Relaxed structures from a DFT study of Co on Ti's site in TiO2 (I41/amd)

They can include metastable forms and reference structures, such as a clean host or a free molecule. Learned potentials proposed many of the starting structures, and made any amorphous part.

A periodic cell (CoO108Ti53, charge -1, net moment 4 μB), relaxed in HSE06:
162
Lattice="-3.7593 7.5187 9.5863 -7.5187 3.7593 -9.5863 -13.1577 -1.8797 4.7931" pbc="T T T"
Ti -9.401 3.745 -7.196
O -11.279 3.76 -6.776
O -7.517 3.763 -6.77
O -13.159 3.749 -5.217
O -9.397 3.747 -5.215
Ti -15.038 3.76 -4.794
Ti -11.278 3.762 -4.791
Ti -7.522 3.759 -4.796
O -18.777 1.886 -4.364
O -15.035 1.878 -4.375
O -11.278 1.869 -4.38
O -7.515 1.877 -4.375
O -3.758 1.882 -4.372
O -11.277 5.621 -4.391
O -7.521 5.637 -4.373
O -11.278 3.745 -2.827
O -18.801 3.764 -2.811
O -15.046 3.757 -2.819
O -7.517 3.757 -2.818
O -11.295 7.465 -2.833
Ti -18.793 1.879 -2.396
Ti -15.033 1.878 -2.397
Ti -11.279 1.887 -2.404
Ti -7.517 1.876 -2.398
Ti -3.755 1.879 -2.395
Ti -15.034 5.638 -2.395
Ti -7.52 5.637 -2.396
Ti -11.28 5.663 -2.4
O -16.917 1.883 -1.974
O -13.16 1.879 -1.983
O -9.397 1.876 -1.979
O -5.64 1.88 -1.977
O -16.92 5.64 -1.975
O -13.165 5.617 -1.973
O -9.394 5.627 -1.972
O -18.796 1.881 -0.416
O -15.038 1.887 -0.421
O -11.276 1.889 -0.424
O -7.52 1.879 -0.421
O -3.762 1.877 -0.416
O -18.8 5.639 -0.417
O -15.041 5.642 -0.418
O -11.276 5.648 -0.417
O -7.516 5.634 -0.419
O -11.263 9.398 -0.337
Ti -16.918 1.882 0.001
Ti -13.158 1.879 0.004
Ti -9.402 1.88 -0.003
Ti -5.64 1.878 0
Ti -1.879 1.879 0.004
Ti -20.685 5.643 0
Ti -16.919 5.644 0
Ti -13.158 5.642 0.003
Ti -9.402 5.64 0
Ti -5.642 5.64 0.002
Ti -13.109 9.398 -0.025
Ti -9.434 9.398 0.009
O -13.154 0.018 0.404
O -9.4 0.001 0.418
O -5.639 -0.002 0.417
O -1.886 0.003 0.421
O -16.917 3.761 0.421
O -13.157 3.769 0.417
O -9.396 3.759 0.421
O -5.638 3.757 0.418
O -16.917 7.519 0.417
O -13.164 7.518 0.421
O -9.378 7.512 0.429
O -16.923 1.884 1.977
O -13.159 1.894 1.968
O -9.398 1.88 1.975
O -5.644 1.877 1.975
O -1.879 1.88 1.978
O -20.681 5.638 1.977
O -16.92 5.641 1.977
O -13.156 5.641 1.978
O -9.403 5.635 1.981
O -5.643 5.638 1.977
O -16.915 9.398 1.977
O -13.154 9.398 1.985
O -9.396 9.398 1.991
Ti -13.159 -0.025 2.393
Ti -9.4 -0.003 2.396
Ti -5.637 -0.01 2.394
Ti -16.916 3.761 2.398
Ti -13.157 3.752 2.392
Ti -9.394 3.757 2.398
Ti -5.632 3.755 2.397
Ti -20.688 7.52 2.404
Ti -16.919 7.523 2.399
Ti -13.158 7.522 2.392
Ti -9.389 7.516 2.4
O -15.044 0.024 2.823
O -11.274 0.013 2.822
O -7.52 0 2.814
O -18.797 3.763 2.817
O -15.039 3.764 2.817
O -11.277 3.76 2.82
O -7.52 3.761 2.817
O -3.763 3.76 2.808
O -22.554 7.52 2.83
O -18.797 7.521 2.812
O -15.037 7.518 2.814
O -11.276 7.518 2.819
O -7.519 7.513 2.82
O -13.157 -0.008 4.378
O -9.396 0.001 4.374
O -5.641 3.746 4.37
O -16.917 3.756 4.374
O -13.158 3.755 4.375
O -9.397 3.757 4.377
O -20.672 7.517 4.369
O -16.918 7.514 4.37
O -13.157 7.513 4.374
O -9.396 7.514 4.379
Ti -11.28 0.002 4.794
Ti -15.038 3.761 4.797
Ti -11.282 3.762 4.794
Ti -7.52 3.764 4.797
Ti -3.768 3.765 4.814
Ti -18.814 7.518 4.787
Ti -15.043 7.517 4.792
Ti -11.283 7.515 4.79
Ti -7.52 7.515 4.797
O -15.038 1.879 5.214
O -11.276 1.88 5.215
O -7.516 1.877 5.213
O -18.794 5.637 5.212
O -15.036 5.635 5.211
O -11.274 5.637 5.212
O -7.501 5.638 5.212
O -3.761 5.639 5.191
O -15.039 3.758 6.771
O -11.28 3.76 6.771
O -7.516 3.755 6.77
O -18.806 7.518 6.769
O -15.04 7.515 6.768
O -11.279 7.518 6.77
O -7.514 7.523 6.772
Ti -15.047 1.875 7.192
Ti -11.281 1.879 7.194
Ti -18.784 5.639 7.192
Ti -15.037 5.641 7.194
Ti -11.257 5.638 7.198
Ti -7.452 5.638 7.205
Co -3.692 5.639 7.151
O -13.16 1.884 7.612
O -16.92 5.638 7.601
O -13.158 5.638 7.611
O -9.397 5.639 7.61
O -5.632 5.638 7.617
O -15.04 1.871 9.167
O -15.039 5.645 9.166
O -11.279 5.638 9.167
O -7.515 5.638 9.165
O -18.797 5.651 9.164
Ti -16.922 5.636 9.605
Ti -13.158 5.638 9.579
Ti -9.38 5.638 9.567
O -13.165 3.759 10.004
O -16.934 5.692 11.547
O -13.162 5.64 11.563

A periodic cell (CoO108Ti53, charge -1, net moment 4 μB), relaxed in HSE06:
162
Lattice="-3.7593 7.5187 9.5863 -7.5187 3.7593 -9.5863 -13.1577 -1.8797 4.7931" pbc="T T T"
Ti -9.4 3.747 -7.196
O -11.278 3.757 -6.776
O -7.519 3.764 -6.772
O -13.157 3.749 -5.213
O -9.396 3.748 -5.216
Ti -15.037 3.758 -4.792
Ti -11.277 3.761 -4.79
Ti -7.521 3.76 -4.796
O -18.794 1.879 -4.376
O -15.028 1.878 -4.372
O -11.272 1.87 -4.378
O -7.516 1.877 -4.374
O -3.755 1.883 -4.375
O -11.276 5.624 -4.391
O -7.523 5.635 -4.375
O -11.278 3.748 -2.827
O -18.8 3.759 -2.818
O -15.049 3.758 -2.817
O -7.516 3.756 -2.819
O -11.279 7.467 -2.83
Ti -18.797 1.87 -2.403
Ti -15.034 1.877 -2.397
Ti -11.28 1.888 -2.402
Ti -7.519 1.877 -2.398
Ti -3.759 1.878 -2.396
Ti -15.039 5.638 -2.395
Ti -7.518 5.637 -2.396
Ti -11.279 5.665 -2.401
O -16.919 1.877 -1.978
O -13.159 1.884 -1.982
O -9.398 1.878 -1.978
O -5.642 1.885 -1.973
O -16.923 5.635 -1.974
O -13.167 5.624 -1.975
O -9.391 5.624 -1.974
O -18.798 1.878 -0.421
O -15.04 1.89 -0.422
O -11.278 1.891 -0.422
O -7.521 1.881 -0.419
O -3.764 1.875 -0.417
O -18.801 5.637 -0.418
O -15.043 5.646 -0.418
O -11.278 5.647 -0.42
O -7.515 5.642 -0.417
O -11.279 9.398 -0.44
Ti -16.92 1.882 -0.002
Ti -13.159 1.881 0.003
Ti -9.403 1.883 -0.001
Ti -5.643 1.882 0.003
Ti -1.881 1.881 0.001
Ti -20.681 5.641 0.004
Ti -16.921 5.643 0.002
Ti -13.159 5.642 -0.001
Ti -9.402 5.643 -0.002
Ti -5.64 5.641 0.004
Ti -13.155 9.399 -0.027
O -13.159 0.016 0.403
O -9.407 0.005 0.419
O -5.65 0.002 0.423
O -1.882 0.001 0.418
O -16.92 3.761 0.42
O -13.16 3.77 0.415
O -9.397 3.763 0.42
O -5.638 3.759 0.422
O -16.93 7.518 0.424
O -13.161 7.522 0.417
O -9.395 7.519 0.418
O -16.923 1.882 1.975
O -13.158 1.894 1.967
O -9.395 1.885 1.975
O -5.637 1.881 1.98
O -1.883 1.879 1.977
O -20.662 5.631 1.975
O -16.917 5.638 1.979
O -13.158 5.643 1.974
O -9.398 5.641 1.976
O -5.645 5.638 1.98
O -16.922 9.399 1.983
O -13.15 9.399 1.978
O -9.407 9.399 1.979
Ti -13.158 -0.025 2.392
Ti -9.398 0.001 2.397
Ti -5.637 -0.004 2.398
Ti -16.915 3.758 2.399
Ti -13.156 3.752 2.391
Ti -9.394 3.763 2.397
Ti -5.63 3.759 2.404
Ti -20.703 7.519 2.402
Ti -16.927 7.519 2.403
Ti -13.161 7.521 2.392
Ti -9.395 7.526 2.394
O -15.046 0.018 2.82
O -11.272 0.019 2.82
O -7.518 0.011 2.818
O -18.795 3.756 2.82
O -15.038 3.762 2.817
O -11.277 3.765 2.817
O -7.519 3.762 2.819
O -3.761 3.767 2.815
O -22.505 7.519 2.831
O -18.786 7.518 2.828
O -15.034 7.522 2.816
O -11.276 7.517 2.817
O -7.519 7.522 2.818
O -13.159 -0.005 4.374
O -9.396 -0.006 4.376
O -16.915 3.756 4.376
O -13.157 3.755 4.374
O -9.399 3.756 4.374
O -5.64 3.756 4.377
O -20.662 7.516 4.393
O -16.908 7.512 4.379
O -13.154 7.513 4.373
O -9.398 7.519 4.374
Ti -11.281 0 4.791
Ti -15.036 3.761 4.798
Ti -11.28 3.761 4.794
Ti -7.519 3.761 4.797
Ti -3.76 3.765 4.823
Ti -22.563 7.519 4.765
Ti -18.8 7.516 4.791
Ti -15.037 7.518 4.794
Ti -11.28 7.517 4.79
Ti -7.521 7.519 4.794
O -15.038 1.879 5.214
O -11.276 1.879 5.213
O -7.513 1.877 5.212
O -18.786 5.636 5.217
O -15.032 5.634 5.214
O -11.274 5.637 5.214
O -7.515 5.639 5.213
O -3.76 5.639 5.235
O -15.037 3.757 6.771
O -11.285 3.757 6.77
O -7.538 3.753 6.768
O -18.795 7.518 6.777
O -15.041 7.515 6.771
O -11.281 7.518 6.77
O -7.537 7.527 6.768
Ti -15.046 1.876 7.194
Ti -11.283 1.874 7.191
Ti -18.785 5.64 7.197
Ti -15.041 5.641 7.196
Ti -11.272 5.637 7.196
Ti -7.494 5.639 7.196
Co -3.762 5.64 7.19
O -13.16 1.878 7.611
O -16.918 5.631 7.609
O -13.163 5.639 7.613
O -9.414 5.638 7.621
O -5.693 5.639 7.623
O -15.039 1.876 9.169
O -18.798 5.64 9.17
O -15.041 5.642 9.17
O -11.289 5.64 9.172
O -7.536 5.64 9.185
Ti -16.918 5.636 9.614
Ti -13.162 5.64 9.589
Ti -9.4 5.64 9.584
O -13.166 3.759 10.008
O -13.144 5.647 11.563
O -16.918 5.692 11.55

A periodic cell (CoO108Ti53, charge -2, net moment 3 μB), relaxed in HSE06:
162
Lattice="-3.7593 7.5187 9.5863 -7.5187 3.7593 -9.5863 -13.1577 -1.8797 4.7931" pbc="T T T"
Ti -9.404 3.741 -7.196
O -11.282 3.772 -6.78
O -7.516 3.757 -6.774
O -13.163 3.742 -5.217
O -9.394 3.743 -5.218
Ti -15.04 3.761 -4.792
Ti -11.279 3.778 -4.794
Ti -7.521 3.761 -4.8
O -18.773 1.885 -4.368
O -15.021 1.884 -4.368
O -11.272 1.865 -4.38
O -7.513 1.876 -4.376
O -3.76 1.885 -4.373
O -11.283 5.603 -4.408
O -7.524 5.633 -4.376
O -11.248 7.445 -2.863
O -11.276 3.741 -2.83
O -18.806 3.763 -2.815
O -15.048 3.763 -2.816
O -7.512 3.754 -2.821
Ti -18.792 1.865 -2.403
Ti -15.032 1.882 -2.396
Ti -11.277 1.894 -2.411
Ti -7.518 1.876 -2.401
Ti -3.757 1.877 -2.396
Ti -15.038 5.643 -2.393
Ti -7.517 5.637 -2.396
Ti -11.276 5.674 -2.422
O -16.917 1.892 -1.974
O -13.159 1.882 -1.988
O -9.395 1.877 -1.982
O -5.642 1.88 -1.976
O -16.925 5.634 -1.971
O -13.166 5.635 -1.978
O -9.387 5.616 -1.974
O -18.796 1.882 -0.418
O -15.041 1.902 -0.422
O -11.273 1.903 -0.427
O -7.522 1.884 -0.423
O -3.765 1.88 -0.418
O -18.802 5.635 -0.416
O -15.044 5.647 -0.419
O -7.513 5.643 -0.416
O -11.276 5.658 -0.423
O -11.284 9.42 -0.266
Ti -16.918 1.883 -0.001
Ti -13.156 1.873 -0.001
Ti -9.405 1.883 -0.002
Ti -5.643 1.88 0.002
Ti -20.683 5.646 0.005
Ti -16.921 5.645 0.003
Ti -13.152 5.643 -0.002
Ti -9.406 5.645 -0.003
Ti -5.641 5.64 0.009
Ti -13.126 9.396 -0.018
Ti -9.449 9.397 -0.026
O -13.16 0.043 0.386
O -9.407 0.006 0.42
O -5.661 0.003 0.423
O -1.91 0.005 0.423
O -16.922 3.762 0.424
O -13.157 3.782 0.415
O -9.395 3.764 0.418
O -5.642 3.758 0.419
O -16.94 7.513 0.428
O -13.177 7.52 0.427
O -9.381 7.516 0.427
O -16.919 1.882 1.978
O -13.156 1.906 1.963
O -9.394 1.887 1.972
O -5.652 1.879 1.976
O -1.865 1.879 1.975
O -20.654 5.626 1.975
O -16.915 5.635 1.983
O -13.15 5.645 1.979
O -9.406 5.638 1.977
O -5.638 5.635 1.982
O -16.921 9.399 1.989
O -13.174 9.4 2.003
O -9.379 9.399 2.004
Ti -13.157 -0.024 2.373
Ti -9.403 0 2.395
Ti -5.642 -0.006 2.398
Ti -16.914 3.758 2.402
Ti -13.155 3.756 2.388
Ti -9.392 3.767 2.396
Ti -5.625 3.754 2.404
Ti -20.712 7.516 2.424
Ti -16.931 7.517 2.412
Ti -13.164 7.523 2.396
Ti -9.389 7.531 2.396
O -15.044 0.013 2.816
O -11.271 0.031 2.821
O -7.523 0.01 2.817
O -3.761 3.739 2.79
O -18.792 3.752 2.822
O -15.037 3.765 2.818
O -11.276 3.764 2.819
O -7.523 3.768 2.816
O -18.779 7.516 2.831
O -15.034 7.513 2.818
O -11.274 7.525 2.817
O -7.519 7.503 2.82
O -22.483 7.487 2.865
O -13.158 -0.015 4.374
O -9.396 -0.004 4.376
O -5.645 3.736 4.369
O -16.914 3.753 4.378
O -13.156 3.754 4.376
O -9.399 3.757 4.374
O -20.641 7.523 4.409
O -16.903 7.511 4.382
O -13.151 7.509 4.376
O -9.395 7.515 4.378
Ti -15.032 -0.003 4.794
Ti -11.284 -0.002 4.792
Ti -15.034 3.761 4.801
Ti -11.28 3.761 4.794
Ti -7.517 3.764 4.796
Ti -3.759 3.809 4.821
Ti -18.816 7.519 4.796
Ti -15.042 7.523 4.794
Ti -11.281 7.514 4.787
Ti -7.516 7.513 4.794
O -3.781 5.645 5.06
O -15.034 1.876 5.209
O -11.276 1.879 5.213
O -7.515 1.877 5.212
O -18.781 5.634 5.219
O -15.029 5.631 5.212
O -11.274 5.636 5.212
O -7.504 5.639 5.214
O -15.044 3.754 6.771
O -11.283 3.757 6.769
O -7.551 3.751 6.766
O -18.81 7.522 6.782
O -15.032 7.515 6.77
O -11.284 7.517 6.77
O -7.532 7.525 6.771
Ti -15.05 1.869 7.191
Ti -11.286 1.873 7.192
Ti -18.779 5.644 7.197
Ti -15.042 5.645 7.191
Ti -11.275 5.636 7.2
Ti -7.495 5.638 7.214
Co -3.771 5.651 7.19
O -13.158 1.887 7.611
O -13.164 5.631 7.609
O -9.425 5.636 7.624
O -16.92 5.655 7.585
O -5.722 5.61 7.656
O -15.035 1.862 9.161
O -11.301 5.638 9.173
O -7.563 5.641 9.202
O -18.802 5.669 9.165
O -15.039 5.658 9.16
Ti -16.915 5.607 9.605
Ti -13.162 5.633 9.59
Ti -9.392 5.636 9.588
O -13.177 3.757 10.01
O -16.889 5.721 11.518
O -13.154 5.646 11.566

A periodic cell (CoO108Ti53, charge -1, net moment 4 μB), relaxed in DD-r2SCAN (16.6% exact exchange):
162
Lattice="-3.7584 7.5168 9.5413 -7.5168 3.7584 -9.5413 -13.1544 -1.8792 4.7706" pbc="T T T"
Ti -9.4 3.745 -7.162
O -11.276 3.76 -6.75
O -7.516 3.763 -6.745
O -13.156 3.749 -5.184
O -9.395 3.747 -5.183
Ti -15.034 3.759 -4.771
Ti -11.275 3.762 -4.766
Ti -7.521 3.759 -4.773
O -18.773 1.885 -4.351
O -15.032 1.878 -4.36
O -11.275 1.87 -4.365
O -7.514 1.878 -4.36
O -3.758 1.883 -4.357
O -11.275 5.622 -4.374
O -7.52 5.636 -4.359
O -11.275 3.746 -2.806
O -18.796 3.763 -2.791
O -15.043 3.756 -2.797
O -7.516 3.757 -2.797
O -11.292 7.468 -2.809
Ti -18.79 1.879 -2.384
Ti -15.03 1.878 -2.385
Ti -11.277 1.888 -2.391
Ti -7.516 1.877 -2.386
Ti -3.755 1.879 -2.383
Ti -15.031 5.637 -2.383
Ti -7.518 5.636 -2.384
Ti -11.277 5.663 -2.388
O -16.914 1.882 -1.971
O -13.157 1.88 -1.979
O -9.395 1.877 -1.975
O -5.639 1.881 -1.973
O -16.916 5.639 -1.972
O -13.162 5.616 -1.969
O -9.392 5.626 -1.969
O -18.792 1.881 -0.407
O -15.035 1.886 -0.411
O -11.274 1.889 -0.414
O -7.518 1.879 -0.411
O -3.762 1.877 -0.407
O -18.796 5.638 -0.407
O -15.038 5.641 -0.408
O -11.274 5.647 -0.407
O -7.515 5.633 -0.409
O -11.26 9.396 -0.339
Ti -16.914 1.882 0.002
Ti -13.155 1.878 0.007
Ti -9.4 1.88 -0.002
Ti -5.639 1.878 0.002
Ti -1.879 1.88 0.004
Ti -20.68 5.641 0.001
Ti -16.915 5.643 0.001
Ti -13.155 5.64 0.003
Ti -9.4 5.639 0.001
Ti -5.641 5.639 0.004
Ti -13.106 9.396 -0.027
Ti -9.429 9.397 0.007
O -13.152 0.016 0.398
O -9.397 0.001 0.411
O -5.638 -0.001 0.409
O -1.884 0.003 0.412
O -16.913 3.761 0.413
O -13.154 3.767 0.41
O -9.394 3.759 0.413
O -5.637 3.757 0.411
O -16.913 7.518 0.409
O -13.16 7.517 0.412
O -9.376 7.512 0.42
O -16.919 1.884 1.976
O -13.156 1.893 1.967
O -9.396 1.88 1.973
O -5.643 1.877 1.974
O -1.88 1.88 1.977
O -20.675 5.637 1.976
O -16.916 5.64 1.975
O -13.153 5.641 1.976
O -9.401 5.634 1.979
O -5.643 5.637 1.976
O -16.911 9.396 1.975
O -13.15 9.397 1.981
O -9.395 9.396 1.988
Ti -13.156 -0.026 2.384
Ti -9.397 -0.002 2.386
Ti -5.636 -0.009 2.384
Ti -16.912 3.761 2.387
Ti -13.154 3.751 2.382
Ti -9.393 3.757 2.388
Ti -5.631 3.755 2.388
Ti -20.684 7.519 2.393
Ti -16.916 7.522 2.388
Ti -13.156 7.521 2.381
Ti -9.388 7.516 2.389
O -15.04 0.025 2.803
O -11.272 0.014 2.802
O -7.518 0.001 2.795
O -18.793 3.762 2.798
O -15.035 3.764 2.798
O -11.275 3.76 2.8
O -7.519 3.76 2.798
O -3.762 3.76 2.791
O -22.547 7.518 2.809
O -18.792 7.52 2.793
O -15.034 7.517 2.795
O -11.274 7.517 2.799
O -7.517 7.512 2.801
O -13.154 -0.006 4.366
O -9.394 0.001 4.361
O -5.641 3.746 4.358
O -16.913 3.756 4.362
O -13.155 3.755 4.363
O -9.396 3.757 4.364
O -20.667 7.516 4.357
O -16.914 7.513 4.357
O -13.154 7.513 4.361
O -9.394 7.513 4.366
Ti -11.277 0.003 4.772
Ti -15.034 3.761 4.776
Ti -11.279 3.762 4.773
Ti -7.519 3.763 4.776
Ti -3.767 3.766 4.794
Ti -18.808 7.516 4.766
Ti -15.039 7.516 4.771
Ti -11.281 7.514 4.768
Ti -7.518 7.514 4.775
O -15.035 1.88 5.184
O -11.274 1.881 5.185
O -7.515 1.877 5.183
O -18.79 5.637 5.182
O -15.033 5.634 5.182
O -11.272 5.637 5.182
O -7.5 5.638 5.181
O -3.763 5.638 5.166
O -15.035 3.758 6.747
O -11.278 3.759 6.748
O -7.516 3.754 6.746
O -18.801 7.517 6.745
O -15.037 7.514 6.744
O -11.277 7.517 6.746
O -7.514 7.522 6.747
Co -3.692 5.638 7.123
Ti -15.044 1.875 7.16
Ti -11.279 1.88 7.161
Ti -18.781 5.639 7.16
Ti -15.034 5.641 7.163
Ti -11.255 5.638 7.165
Ti -7.451 5.638 7.17
O -13.157 1.883 7.57
O -16.916 5.637 7.562
O -13.155 5.638 7.57
O -9.394 5.639 7.568
O -5.63 5.638 7.572
O -15.037 1.873 9.132
O -15.036 5.643 9.132
O -11.275 5.637 9.132
O -7.511 5.638 9.13
O -18.794 5.65 9.129
Ti -13.155 5.637 9.535
Ti -9.377 5.638 9.523
Ti -16.918 5.634 9.563
O -13.161 3.759 9.952
O -13.158 5.64 11.517
O -16.929 5.687 11.504

A periodic cell (CoO108Ti53, charge -2, net moment 3 μB), relaxed in DD-r2SCAN (16.6% exact exchange):
162
Lattice="-3.7584 7.5168 9.5413 -7.5168 3.7584 -9.5413 -13.1544 -1.8792 4.7706" pbc="T T T"
Ti -9.402 3.74 -7.163
O -11.279 3.772 -6.755
O -7.514 3.754 -6.75
O -13.159 3.742 -5.186
O -9.392 3.743 -5.186
Ti -15.035 3.759 -4.77
Ti -11.275 3.777 -4.771
Ti -7.519 3.759 -4.779
O -18.768 1.884 -4.355
O -15.018 1.883 -4.354
O -11.269 1.865 -4.367
O -7.511 1.875 -4.363
O -3.76 1.884 -4.36
O -11.28 5.605 -4.391
O -7.521 5.631 -4.362
O -11.273 3.741 -2.809
O -18.802 3.761 -2.795
O -15.042 3.761 -2.796
O -7.509 3.753 -2.802
O -11.243 7.448 -2.839
Ti -18.787 1.864 -2.393
Ti -15.028 1.88 -2.385
Ti -11.274 1.893 -2.399
Ti -7.517 1.875 -2.39
Ti -3.756 1.876 -2.385
Ti -15.034 5.641 -2.382
Ti -7.515 5.635 -2.385
Ti -11.273 5.674 -2.41
O -16.912 1.892 -1.972
O -13.155 1.881 -1.984
O -9.393 1.877 -1.979
O -5.64 1.88 -1.974
O -16.92 5.631 -1.969
O -13.162 5.634 -1.976
O -9.384 5.614 -1.971
O -18.791 1.881 -0.41
O -15.037 1.899 -0.413
O -11.27 1.9 -0.417
O -7.52 1.883 -0.414
O -3.764 1.88 -0.41
O -18.797 5.633 -0.408
O -15.04 5.644 -0.41
O -7.511 5.641 -0.407
O -11.273 5.655 -0.413
O -11.281 9.42 -0.264
Ti -16.914 1.882 -0.001
Ti -13.152 1.871 0.001
Ti -9.402 1.882 -0.002
Ti -5.641 1.879 0.002
Ti -20.678 5.644 0.005
Ti -16.916 5.643 0.003
Ti -13.149 5.641 -0.002
Ti -9.403 5.643 -0.003
Ti -5.639 5.639 0.009
Ti -13.122 9.393 -0.021
Ti -9.446 9.394 -0.029
O -13.156 0.039 0.38
O -9.404 0.006 0.411
O -5.658 0.002 0.414
O -1.911 0.005 0.414
O -16.917 3.76 0.415
O -13.154 3.779 0.406
O -9.392 3.763 0.409
O -5.64 3.757 0.411
O -16.935 7.511 0.418
O -13.173 7.517 0.417
O -9.38 7.514 0.417
O -16.914 1.881 1.975
O -13.153 1.903 1.962
O -9.39 1.885 1.97
O -5.651 1.878 1.973
O -1.863 1.878 1.973
O -20.648 5.625 1.972
O -16.912 5.634 1.98
O -13.147 5.643 1.976
O -9.404 5.637 1.974
O -5.634 5.634 1.981
O -16.915 9.396 1.986
O -13.172 9.397 1.998
O -9.375 9.396 1.999
Ti -13.154 -0.027 2.364
Ti -9.4 0 2.384
Ti -5.639 -0.007 2.386
Ti -16.909 3.757 2.391
Ti -13.152 3.754 2.376
Ti -9.389 3.766 2.385
Ti -5.623 3.753 2.394
Ti -20.708 7.514 2.411
Ti -16.927 7.515 2.4
Ti -13.161 7.521 2.384
Ti -9.386 7.529 2.384
O -15.04 0.013 2.797
O -11.268 0.032 2.801
O -7.52 0.008 2.797
O -3.759 3.737 2.772
O -18.787 3.75 2.803
O -15.033 3.764 2.798
O -11.273 3.762 2.798
O -7.52 3.767 2.796
O -22.482 7.484 2.84
O -18.776 7.514 2.81
O -15.031 7.51 2.797
O -11.271 7.523 2.796
O -7.516 7.5 2.799
O -13.155 -0.016 4.361
O -9.394 -0.004 4.362
O -5.643 3.733 4.356
O -16.91 3.752 4.364
O -13.152 3.753 4.362
O -9.396 3.756 4.36
O -20.64 7.521 4.392
O -16.9 7.51 4.368
O -13.148 7.508 4.361
O -9.393 7.513 4.364
Ti -15.028 -0.004 4.771
Ti -11.281 -0.003 4.769
Ti -15.03 3.76 4.779
Ti -11.277 3.759 4.771
Ti -7.515 3.763 4.773
Ti -3.757 3.808 4.801
Ti -18.811 7.516 4.772
Ti -15.038 7.52 4.771
Ti -11.277 7.512 4.764
Ti -7.514 7.511 4.771
O -3.783 5.643 5.035
O -15.03 1.876 5.179
O -11.273 1.879 5.182
O -7.514 1.876 5.18
O -18.777 5.633 5.188
O -15.025 5.63 5.181
O -11.271 5.635 5.181
O -7.502 5.637 5.181
O -15.041 3.754 6.746
O -11.279 3.756 6.744
O -7.549 3.75 6.741
O -15.027 7.513 6.745
O -11.281 7.515 6.744
O -7.53 7.522 6.746
O -18.806 7.52 6.756
Ti -15.047 1.869 7.158
Ti -11.283 1.872 7.158
Ti -18.774 5.643 7.164
Ti -15.039 5.644 7.159
Ti -11.272 5.634 7.166
Ti -7.491 5.636 7.179
Co -3.769 5.647 7.157
O -16.915 5.654 7.544
O -13.154 1.886 7.568
O -13.16 5.629 7.567
O -9.421 5.635 7.581
O -5.714 5.608 7.608
O -15.032 1.862 9.126
O -11.296 5.637 9.137
O -18.797 5.669 9.129
O -15.035 5.655 9.125
O -7.556 5.639 9.162
Ti -13.158 5.631 9.545
Ti -9.389 5.635 9.541
Ti -16.911 5.604 9.563
O -13.172 3.756 9.956
O -13.151 5.645 11.518
O -16.884 5.714 11.475
